Relaxed structures from a DFT study of an O vacancy near the interface of amorphous HfO2 on amorphous In3GaZn2O8

They can include metastable forms and reference structures, such as a clean host or a free molecule. Learned potentials proposed many of the starting structures, and made any amorphous part.

A reaction's end (Ga10HHf40In30O159Zn20, charge +1), relaxed in r2SCAN:
260
Lattice="11 0 0 0 11 0 0 0 26.6804" pbc="T T T"
O 4.297 5.747 0.314
In 1.706 9.293 0.31
O 5.062 10.984 0.483
Ga 0.806 4.107 0.742
O 3.468 8.278 0.707
O 10.448 5.388 0.849
In 9.597 1.845 0.972
Zn 5.045 1.865 1.073
O 0.395 7.779 1.114
O 6.953 5.304 1.415
Zn 6.88 7.412 1.418
O 8.832 7.354 1.546
O 7.382 9.668 1.466
In 9.605 9.389 1.821
O 0.515 2.64 1.88
O 0.689 10.217 1.927
O 1.903 5.055 2.001
In 4.825 9.529 2.001
In 3.649 6.494 2.125
In 1.792 0.991 2.165
In 8.844 5.282 2.315
Zn 7.223 0.378 2.396
O 3.526 2.188 2.38
Ga 0.727 6.484 2.423
O 9.22 0.401 2.483
O 6.354 2.233 2.54
Zn 5.92 4.104 2.493
O 9.078 3.211 2.735
O 5.372 7.614 2.739
O 3.117 10.434 2.973
Zn 2.999 3.795 3.348
O 2.12 7.352 3.3
O 4.569 5.017 3.477
O 10.498 5.879 3.649
O 5.778 10.677 3.584
Zn 4.313 0.935 3.773
In 1.552 9.252 3.793
O 10.271 9.072 3.904
Zn 7.734 2.435 3.968
In 10.924 3.473 3.965
O 0.684 1.325 4.2
O 7.862 5.628 4.218
In 9.966 0.127 4.54
In 5.761 6.584 4.662
In 9.236 7.374 4.707
O 8.01 0.685 4.949
O 1.822 3.839 4.88
O 7.268 8.083 4.918
O 3.529 1.452 5.406
In 6.652 9.935 5.386
O 7.02 3.099 5.662
O 9.745 3.678 5.66
O 3.862 6.896 5.74
Ga 8.047 4.668 5.847
O 1.88 9.193 5.853
In 1.55 1.5 6.165
In 2.595 5.264 6.227
O 6.283 5.489 6.364
O 4.742 9.749 6.398
O 10.753 0.153 6.524
O 9.873 8.026 6.579
Ga 3.413 8.45 6.59
Ga 4.244 0.493 6.798
Zn 5.46 3.595 6.824
In 7.631 1.46 6.946
Zn 0.304 9.257 6.967
O 7.485 10.388 7.265
O 5.564 1.587 7.43
O 8.772 5.391 7.441
O 0.964 5.589 7.434
O 3.772 4.165 7.504
In 10.507 4.045 7.678
O 2.73 0.521 7.831
Ga 9.103 7.135 7.943
O 0.827 2.382 7.964
O 9.043 2.351 8.135
Zn 6.445 6.062 8.159
O 2.974 8.144 8.421
In 10.341 0.637 8.563
O 6.355 4.092 8.801
O 7.512 7.609 8.794
O 0.53 9.787 8.892
Zn 1.323 6.646 8.988
In 7.042 9.736 9.156
O 10.348 7.059 9.312
In 2.635 10.065 9.347
Zn 5.38 1.303 9.395
Zn 2.139 2.114 9.366
In 4.361 4.467 9.514
O 4.856 10.394 9.723
O 7.234 1.163 9.78
In 8 3.351 9.792
O 10.025 4.281 9.835
O 5.307 6.432 9.808
O 9.089 10.039 9.795
O 4.015 2.476 9.96
O 2.683 5.616 10.172
Ga 10.533 8.806 10.277
In 3.639 7.484 10.434
O 10.434 1.229 10.546
O 1.315 7.851 10.725
O 2.314 0.51 10.771
Ga 9.789 5.936 10.823
In 6.975 7.09 11.035
O 1.668 3.001 11.2
O 7.99 5.279 11.219
O 6.608 9.13 11.207
In 8.535 0.578 11.278
O 9.145 7.668 11.405
In 10.624 3.059 11.604
Ga 5.085 10.107 11.657
Zn 0.748 0.378 11.842
O 8.491 2.708 11.827
O 3.499 9.049 11.794
In 3.535 1.919 11.964
In 2.087 4.849 12.051
O 10.906 9.65 12.094
O 10.91 5.251 12.199
O 4.064 4.035 12.251
O 5.437 0.94 12.404
O 5.539 6.702 12.671
In 1.469 8.281 12.775
Zn 8.189 4.308 12.909
In 9.226 8.835 13.134
O 8.094 10.74 13.097
O 10.854 1.518 13.189
H 6.098 3.128 13.284
Ga 4.926 5.157 13.353
O 2.357 6.413 13.51
O 2.655 0.951 13.631
O 5.224 9.816 13.709
O 6.402 3.918 13.764
O 1.297 3.87 13.946
O 10.764 7.507 13.941
Zn 5.915 8.016 14.018
Hf 6.4 0.356 14.239
O 7.793 8.012 14.297
Zn 3.362 10.256 14.289
O 9.308 4.637 14.402
Hf 0.155 5.596 14.384
Zn 9.782 0.773 14.688
Hf 1.243 2.027 14.687
O 2.22 8.698 14.776
O 4.426 5.214 15.152
O 5.241 1.984 15.352
O 0.45 10.938 15.413
O 8.102 0.442 15.452
Zn 8.517 6.798 15.489
Hf 3.114 6.915 15.453
O 10.516 2.469 15.729
O 4.893 7.898 15.699
Hf 5.88 3.901 15.993
O 1.571 5.713 16.022
O 7.179 5.424 16.143
O 2.598 2.425 16.245
O 5.841 10.673 16.172
O 10.091 5.965 16.282
O 3.076 10.621 16.259
O 7.566 2.798 16.366
Hf 9.282 3.915 16.405
Hf 1.282 9.682 16.644
Hf 4.275 0.999 16.869
O 7.604 7.791 17.108
Hf 5.794 8.872 17.196
Hf 7.807 0.915 17.347
O 2.482 7.775 17.353
O 10.764 8.28 17.401
O 0.015 4.112 17.7
Hf 0.639 6.422 17.732
O 9.451 10.638 17.709
Hf 1.859 3.321 17.879
O 5.58 4.293 17.999
Hf 7.046 6.011 18.147
O 8.511 4.628 18.226
O 5.941 1.29 18.287
O 9.235 2.037 18.303
Hf 9.003 8.763 18.388
O 5.3 7.294 18.451
O 4.465 9.888 18.467
O 7.192 9.96 18.513
O 1.298 10.647 18.451
O 3.455 2.039 18.584
O 2.165 5.103 18.766
O 0.936 2.056 19.109
Hf 10.478 0.528 19.251
Hf 3.549 8.122 19.382
Hf 5.24 2.907 19.539
Hf 9.945 3.66 19.495
O 10.637 5.902 19.525
O 8.228 7.11 19.472
O 1.475 7.698 19.758
Hf 2.5 0.697 20.03
O 9.982 9.432 20.028
Hf 5.887 10.611 20.029
O 6.909 2.746 20.453
O 4.575 1.085 20.648
O 9.847 1.908 20.726
O 8.68 4.557 20.745
Hf 1.488 5.747 20.678
O 3.611 6.56 20.658
O 2.731 9.728 20.694
O 5.077 9.009 20.896
O 0.671 0.169 20.988
O 0.452 3.969 21.011
O 4.358 3.792 21.103
Hf 9.254 6.396 21.155
Hf 0.707 9.072 21.217
O 7.342 10.72 21.323
O 2.328 1.949 21.645
O 0.079 6.989 21.896
Hf 0.333 2.129 22.112
Hf 7.496 3.631 22.126
O 8.033 7.68 22.09
O 6.367 5.324 22.323
Hf 4.347 5.575 22.31
O 2.211 5.642 22.548
Hf 3.899 9.169 22.612
Hf 8.226 9.601 22.645
Hf 4.147 2.18 22.671
O 1.971 8.576 22.804
O 10.239 9.427 22.788
O 4.194 0.076 23.069
O 8.769 5.36 23.078
O 6.187 2.397 23.197
O 8.924 2.643 23.272
O 4.815 7.42 23.265
O 4.01 4.056 23.611
O 0.615 0.688 23.724
O 0.461 3.266 23.795
Hf 7.21 6.685 23.824
Hf 1.312 6.902 23.854
O 7.26 8.742 24.217
O 8.637 10.979 24.204
O 3.219 1.863 24.537
Hf 9.747 4.199 24.547
Hf 7.525 1.718 24.682
Hf 10.499 10.261 24.716
O 3.755 9.223 24.818
O 6.124 0.232 24.893
O 10.887 5.928 24.877
O 5.708 5.794 24.963
O 2.798 6.317 25.002
O 0.581 8.515 25.236
Hf 4.111 0.138 25.267
Hf 1.176 1.883 25.306
O 8.003 3.566 25.426
O 8.353 6.363 25.468
Hf 3.846 4.311 25.603
Hf 4.454 7.405 25.63
Hf 7.254 9.93 26.091
O 10.832 0.563 26.207
O 10.569 3.107 26.158
O 9.262 9.183 26.196
O 5.276 3.131 26.321
O 2.135 3.54 26.265
Zn 6.728 4.705 26.296
Hf 9.996 7.138 26.357
O 2.369 0.321 26.45
O 6.071 8.264 26.485
O 7.932 0.994 26.596

A reaction's end (Ga10HHf40In30O159Zn20, charge +1), relaxed in r2SCAN:
260
Lattice="11 0 0 0 11 0 0 0 26.6804" pbc="T T T"
O 4.31 5.742 0.309
In 1.715 9.303 0.322
O 5.06 10.983 0.476
Ga 0.825 4.105 0.738
O 3.479 8.279 0.697
O 10.464 5.39 0.85
In 9.609 1.847 0.976
Zn 5.038 1.864 1.067
O 0.398 7.79 1.117
O 6.957 5.305 1.415
Zn 6.887 7.417 1.422
O 8.839 7.352 1.545
O 7.391 9.666 1.464
In 9.614 9.386 1.825
O 0.517 2.65 1.887
O 0.696 10.227 1.933
O 1.914 5.057 1.996
In 4.824 9.533 2.003
In 3.656 6.492 2.117
In 1.779 1.002 2.232
In 8.848 5.281 2.312
Zn 7.229 0.376 2.394
O 3.524 2.191 2.381
Ga 0.731 6.482 2.417
O 9.225 0.399 2.487
O 6.341 2.224 2.548
Zn 5.927 4.1 2.49
O 9.072 3.209 2.732
O 5.374 7.617 2.735
O 3.121 10.434 2.984
O 2.126 7.35 3.291
Zn 3.004 3.801 3.353
O 4.574 5.018 3.472
O 10.504 5.873 3.647
O 5.786 10.672 3.583
Zn 4.337 0.948 3.768
In 1.557 9.244 3.8
O 10.274 9.066 3.906
Zn 7.732 2.43 3.974
In 10.917 3.49 3.969
O 0.673 1.335 4.208
O 7.863 5.626 4.216
In 9.96 0.122 4.545
In 5.755 6.583 4.66
In 9.233 7.369 4.712
O 1.82 3.839 4.883
O 7.264 8.079 4.917
O 8.007 0.682 4.958
O 3.523 1.447 5.395
In 6.651 9.93 5.392
O 7.008 3.094 5.665
O 9.733 3.674 5.658
O 3.855 6.891 5.74
Ga 8.033 4.665 5.846
O 1.873 9.177 5.858
In 1.548 1.515 6.166
In 2.583 5.266 6.237
O 6.27 5.485 6.361
O 4.734 9.742 6.392
O 10.756 0.15 6.52
O 9.858 8.029 6.585
Ga 3.408 8.441 6.595
Ga 4.233 0.485 6.788
Zn 5.447 3.593 6.83
In 7.613 1.455 6.957
Zn 0.297 9.251 6.969
O 7.472 10.382 7.275
O 5.546 1.582 7.429
O 8.762 5.395 7.432
O 0.946 5.592 7.434
O 3.758 4.164 7.51
In 10.489 4.046 7.676
O 2.719 0.519 7.821
Ga 9.088 7.134 7.948
O 0.817 2.388 7.962
O 9.027 2.354 8.137
Zn 6.424 6.064 8.156
O 2.958 8.138 8.424
In 10.327 0.639 8.546
O 6.338 4.098 8.799
O 7.495 7.597 8.799
O 0.512 9.789 8.892
Zn 1.296 6.639 8.999
In 7.025 9.71 9.164
O 10.327 7.06 9.322
In 2.619 10.061 9.333
Zn 5.359 1.277 9.393
Zn 2.129 2.118 9.367
In 4.345 4.465 9.525
O 4.848 10.359 9.706
O 7.215 1.164 9.773
In 7.972 3.356 9.799
O 9.992 4.299 9.823
O 5.282 6.433 9.803
O 9.07 10.035 9.797
O 4.007 2.469 9.949
O 2.658 5.616 10.17
Ga 10.515 8.803 10.278
In 3.614 7.477 10.443
O 10.431 1.236 10.521
O 1.298 7.865 10.731
O 2.326 0.505 10.768
Ga 9.748 5.937 10.842
In 6.933 7.056 11.064
O 1.653 3.005 11.19
O 6.586 9.105 11.23
In 8.529 0.581 11.259
O 7.963 5.258 11.257
O 9.112 7.666 11.407
In 10.608 3.088 11.566
Ga 5.056 10.087 11.648
Zn 0.735 0.375 11.788
O 8.504 2.696 11.808
O 3.48 9.034 11.811
In 3.55 1.935 11.962
In 2.082 4.854 12.058
O 10.878 9.661 12.094
O 4.037 4.035 12.239
O 10.903 5.269 12.189
O 5.4 0.871 12.367
O 5.465 6.655 12.675
In 1.445 8.304 12.786
Zn 8.068 4.209 12.963
O 10.813 1.518 13.145
In 9.194 8.821 13.134
O 8.118 10.768 13.106
Ga 5.026 5.031 13.37
O 2.27 6.423 13.528
O 2.629 0.992 13.625
O 5.198 9.811 13.736
O 1.24 3.849 13.925
O 6.432 3.966 13.939
O 10.737 7.534 13.959
Zn 5.88 7.996 13.981
Hf 6.367 0.37 14.22
O 7.758 7.997 14.3
Zn 3.342 10.31 14.282
O 9.314 4.622 14.401
Hf 0.138 5.611 14.371
Zn 9.694 0.696 14.587
Hf 1.121 1.981 14.624
O 2.243 8.733 14.791
O 4.304 5.106 15.162
O 0.359 10.882 15.34
Hf 3.111 6.894 15.428
O 8.055 0.438 15.454
O 5.237 1.863 15.461
Zn 8.492 6.749 15.463
H 2.875 3.677 15.554
O 10.463 2.403 15.73
O 4.917 7.804 15.697
Hf 5.931 3.839 15.888
O 1.565 5.723 16.023
O 2.551 2.912 16.078
O 5.875 10.522 16.146
O 7.208 5.396 16.208
O 2.927 10.845 16.223
O 10.095 5.956 16.289
O 7.597 2.772 16.416
Hf 9.301 3.906 16.402
Hf 1.246 9.688 16.602
Hf 4.459 0.745 16.984
O 7.652 7.729 17.122
Hf 5.869 8.745 17.181
O 2.489 7.791 17.339
Hf 7.889 0.904 17.361
O 10.77 8.275 17.395
O 0.057 4.084 17.693
Hf 0.639 6.439 17.727
O 9.485 10.605 17.717
Hf 1.903 3.382 17.959
O 5.624 4.281 18.036
Hf 7.061 5.908 18.174
O 9.299 2.008 18.327
O 8.559 4.583 18.251
O 6.065 1.221 18.365
Hf 9.01 8.723 18.412
O 4.486 9.922 18.374
O 1.294 10.635 18.435
O 3.494 1.993 18.458
O 5.3 7.274 18.465
O 7.223 9.888 18.526
O 2.196 5.13 18.788
O 0.991 2.047 19.125
Hf 10.513 0.501 19.26
Hf 3.55 8.122 19.356
Hf 5.279 2.896 19.521
Hf 9.986 3.64 19.51
O 10.658 5.892 19.523
O 8.242 7.076 19.492
O 1.477 7.702 19.745
Hf 2.53 0.688 20.004
O 9.994 9.422 20.045
Hf 5.944 10.598 20.023
O 6.932 2.768 20.46
O 4.586 1.069 20.603
O 9.892 1.897 20.744
Hf 1.496 5.769 20.699
O 3.606 6.579 20.654
O 2.753 9.719 20.661
O 8.734 4.534 20.771
O 5.087 9.004 20.846
O 0.71 0.155 20.989
O 0.508 3.965 21.002
O 4.371 3.785 21.073
Hf 9.268 6.388 21.162
Hf 0.727 9.07 21.216
O 7.364 10.73 21.337
O 2.365 1.935 21.627
O 0.096 6.988 21.899
Hf 0.382 2.12 22.114
Hf 7.516 3.635 22.138
O 8.055 7.681 22.097
O 6.385 5.326 22.308
Hf 4.366 5.568 22.287
O 2.232 5.651 22.558
Hf 3.928 9.155 22.589
Hf 4.174 2.173 22.659
Hf 8.255 9.601 22.652
O 2 8.574 22.791
O 10.265 9.425 22.796
O 4.225 0.065 23.043
O 8.774 5.359 23.091
O 6.206 2.394 23.197
O 4.849 7.412 23.24
O 8.937 2.642 23.286
O 4.031 4.053 23.592
O 0.639 0.686 23.724
O 0.485 3.264 23.791
Hf 7.217 6.689 23.822
Hf 1.329 6.911 23.866
O 7.278 8.747 24.215
O 8.659 10.98 24.209
O 3.246 1.858 24.518
Hf 9.769 4.191 24.549
Hf 7.542 1.719 24.69
Hf 10.521 10.263 24.723
O 3.79 9.21 24.79
O 6.144 0.229 24.892
O 10.898 5.931 24.874
O 5.717 5.786 24.957
O 2.813 6.319 25.004
Hf 4.129 0.126 25.247
O 0.602 8.517 25.237
Hf 1.203 1.874 25.311
O 8.026 3.566 25.44
O 8.357 6.375 25.473
Hf 3.869 4.309 25.59
Hf 4.47 7.404 25.63
Hf 7.271 9.928 26.09
O 10.845 0.568 26.211
O 10.594 3.106 26.158
O 9.28 9.184 26.196
O 5.293 3.128 26.315
O 2.16 3.535 26.262
Zn 6.746 4.709 26.296
O 2.378 0.297 26.399
Hf 10.003 7.137 26.357
O 6.088 8.259 26.477
O 7.946 0.991 26.601

A reaction's end (Ga10HHf40In30O159Zn20, charge +1), relaxed in r2SCAN:
260
Lattice="11 0 0 0 11 0 0 0 26.6804" pbc="T T T"
O 4.34 5.75 0.324
In 1.723 9.26 0.269
O 5.079 0.009 0.506
Ga 0.834 4.089 0.745
O 3.475 8.268 0.719
O 10.5 5.395 0.898
In 9.626 1.836 0.956
Zn 5.069 1.876 1.081
O 0.404 7.787 1.124
O 7.003 5.299 1.421
Zn 6.899 7.385 1.421
O 7.413 9.665 1.479
O 8.848 7.343 1.572
In 9.607 9.389 1.793
O 0.579 2.616 1.911
O 0.692 10.219 1.901
In 1.875 0.959 1.989
O 1.938 5.059 1.979
In 4.862 9.509 1.958
In 3.656 6.51 2.111
Zn 7.215 0.416 2.299
In 8.882 5.263 2.334
O 3.569 2.161 2.412
Ga 0.731 6.46 2.408
O 9.228 0.407 2.477
O 6.423 2.27 2.51
Zn 5.927 4.116 2.454
O 9.139 3.197 2.759
O 5.385 7.61 2.757
O 3.124 10.413 2.923
Zn 3.024 3.803 3.284
O 2.113 7.345 3.295
O 4.599 5.02 3.461
O 5.775 10.706 3.546
O 10.502 5.917 3.661
In 1.531 9.255 3.7
Zn 4.238 0.863 3.824
O 10.256 9.08 3.887
Zn 7.749 2.436 3.967
In 10.988 3.381 3.983
O 7.884 5.613 4.236
O 0.683 1.268 4.253
In 9.937 0.12 4.508
In 5.765 6.572 4.659
In 9.233 7.368 4.67
O 1.851 3.941 4.778
O 7.996 0.682 4.94
O 7.277 8.087 4.88
In 6.63 9.935 5.321
O 3.48 1.336 5.479
O 9.778 3.635 5.639
O 7.04 3.089 5.675
O 3.83 6.901 5.668
O 1.847 9.31 5.756
Ga 8.078 4.643 5.855
In 1.526 1.14 6.219
In 2.598 5.256 6.208
O 4.74 9.699 6.337
O 6.307 5.5 6.363
O 10.647 0.024 6.509
Ga 3.348 8.458 6.513
O 9.901 7.913 6.556
Ga 4.243 0.404 6.886
In 7.62 1.423 6.949
Zn 5.484 3.583 6.855
Zn 0.313 9.157 6.964
O 7.454 10.347 7.209
O 5.555 1.561 7.399
O 3.811 4.219 7.492
O 8.811 5.291 7.455
O 1.003 5.508 7.469
In 10.564 3.956 7.665
O 2.725 0.295 7.902
O 0.836 2.233 7.917
Ga 9.153 7.026 7.942
O 9.063 2.305 8.093
Zn 6.36 6.044 8.171
O 2.835 8.077 8.25
In 10.303 0.561 8.549
O 6.324 4.067 8.806
O 7.541 7.527 8.753
O 0.484 9.745 8.85
Zn 1.473 6.705 8.956
In 7.016 9.64 9.082
Zn 2.131 1.909 9.333
O 10.422 6.995 9.294
Zn 5.403 1.292 9.389
In 4.299 4.447 9.539
In 2.626 9.772 9.508
O 4.958 10.361 9.604
O 7.263 1.19 9.72
O 9.041 10 9.73
In 7.998 3.33 9.766
O 10.027 4.213 9.807
O 5.265 6.417 9.825
O 3.977 2.422 9.873
O 2.645 5.637 10.231
Ga 10.51 8.771 10.239
O 10.425 1.175 10.513
O 2.314 0.421 10.747
O 1.365 8.03 10.693
Ga 9.791 5.87 10.787
In 7.01 7.026 10.99
In 3.764 7.179 11.115
In 8.526 0.527 11.23
O 1.645 2.936 11.183
O 7.991 5.213 11.205
O 6.64 9.058 11.157
O 9.158 7.621 11.328
Ga 5.157 10.108 11.549
In 10.599 3.002 11.592
O 3.564 9.135 11.654
Zn 0.745 0.355 11.82
O 8.494 2.643 11.793
In 3.553 1.897 11.903
O 4.048 4.045 12.076
In 2.025 4.771 12.091
O 10.794 9.663 12.066
O 10.867 5.209 12.184
O 5.442 0.87 12.268
O 5.42 6.705 12.552
In 1.369 8.345 12.774
Zn 8.024 4.153 12.931
O 8.043 10.64 13.019
In 9.151 8.749 13.093
O 10.857 1.476 13.164
O 2.593 6.574 13.181
Ga 4.984 5.044 13.253
O 2.704 1.016 13.609
O 5.281 9.816 13.707
O 6.337 3.926 13.809
O 10.741 7.482 13.869
O 1.256 3.916 13.962
Zn 5.884 7.977 13.996
Hf 6.442 0.359 14.145
O 7.745 7.686 14.088
Zn 3.431 10.352 14.34
O 9.194 4.567 14.415
Hf 10.987 5.565 14.371
Zn 9.836 0.71 14.723
Hf 1.233 2.018 14.681
O 2.268 8.775 14.655
O 4.34 5.306 14.994
H 5.122 1.892 15.108
Hf 3.135 6.999 15.335
O 8.125 0.395 15.384
O 0.529 10.942 15.383
Zn 8.351 6.762 15.6
O 10.48 2.424 15.676
O 4.897 7.992 15.678
Hf 5.859 4.002 15.809
O 1.501 5.905 15.833
O 2.496 2.361 16.246
O 10.015 5.946 16.247
O 5.871 10.899 16.157
O 7.458 2.788 16.3
O 3.14 10.709 16.288
Hf 9.272 3.841 16.423
O 6.923 5.535 16.373
Hf 1.382 9.741 16.69
Hf 4.321 1.184 16.942
O 7.645 7.979 17.047
Hf 5.809 8.982 17.19
Hf 7.785 0.921 17.304
O 4.718 3.325 17.286
O 2.498 7.842 17.272
O 10.799 8.304 17.366
O 0.123 4.126 17.594
Hf 0.656 6.438 17.653
O 9.489 10.716 17.659
Hf 1.983 3.325 17.91
O 9.224 2.119 18.217
O 8.599 4.675 18.175
Hf 9.052 8.841 18.335
O 5.964 1.293 18.36
Hf 7.087 6.077 18.362
O 5.326 7.469 18.43
O 4.49 9.982 18.491
O 7.226 10.059 18.499
O 1.298 10.698 18.475
O 3.362 1.917 18.702
O 2.19 5.181 18.711
O 0.886 2.157 19.129
Hf 10.481 0.594 19.235
O 5.926 4.864 19.27
Hf 10.021 3.712 19.433
Hf 3.607 8.194 19.389
Hf 5.25 3.032 19.458
O 10.677 5.899 19.487
O 8.351 7.231 19.498
O 1.495 7.744 19.734
O 10.017 9.519 19.993
Hf 5.911 10.738 20.043
Hf 2.496 0.705 20.12
O 6.832 2.511 20.518
Hf 1.527 5.8 20.635
O 3.63 6.607 20.639
O 4.522 1.064 20.741
O 9.809 1.974 20.692
O 8.675 4.551 20.695
O 2.715 9.738 20.735
O 5.072 9.07 20.889
O 0.627 0.214 21.012
O 0.457 4.025 21.036
O 4.28 3.721 21.133
Hf 9.3 6.373 21.149
Hf 0.701 9.098 21.198
O 7.346 10.684 21.379
O 2.288 1.961 21.729
O 0.108 7.005 21.874
Hf 7.51 3.526 22.026
Hf 0.293 2.172 22.095
O 8.04 7.633 22.098
Hf 4.393 5.521 22.217
O 6.407 5.231 22.378
O 2.258 5.66 22.524
Hf 3.908 9.156 22.601
Hf 4.154 2.178 22.658
Hf 8.211 9.549 22.671
O 1.968 8.586 22.82
O 10.227 9.415 22.794
O 4.191 0.056 23.114
O 8.851 5.359 23.066
O 6.2 2.385 23.251
O 8.932 2.619 23.272
O 4.807 7.389 23.264
O 4.037 4.077 23.621
O 0.598 0.694 23.724
O 0.453 3.277 23.817
Hf 7.257 6.607 23.807
Hf 1.355 6.886 23.83
O 8.624 10.934 24.248
O 7.268 8.669 24.262
O 3.222 1.86 24.563
Hf 9.737 4.221 24.55
Hf 7.536 1.712 24.677
Hf 10.512 10.261 24.698
O 6.138 0.206 24.914
O 10.933 5.926 24.896
O 3.755 9.214 24.852
O 5.759 5.807 24.997
O 2.807 6.316 25.042
O 0.589 8.515 25.24
Hf 4.13 0.136 25.263
Hf 1.179 1.905 25.272
O 8.043 3.527 25.471
O 8.411 6.277 25.478
Hf 3.861 4.32 25.598
Hf 4.488 7.393 25.596
Hf 7.276 9.908 26.085
O 10.852 0.573 26.206
O 10.598 3.125 26.194
O 9.286 9.161 26.215
O 2.168 3.522 26.283
Zn 6.756 4.688 26.3
O 5.294 3.153 26.354
Hf 10.03 7.124 26.355
O 2.39 0.321 26.506
O 7.936 0.975 26.632
O 6.047 8.295 26.558
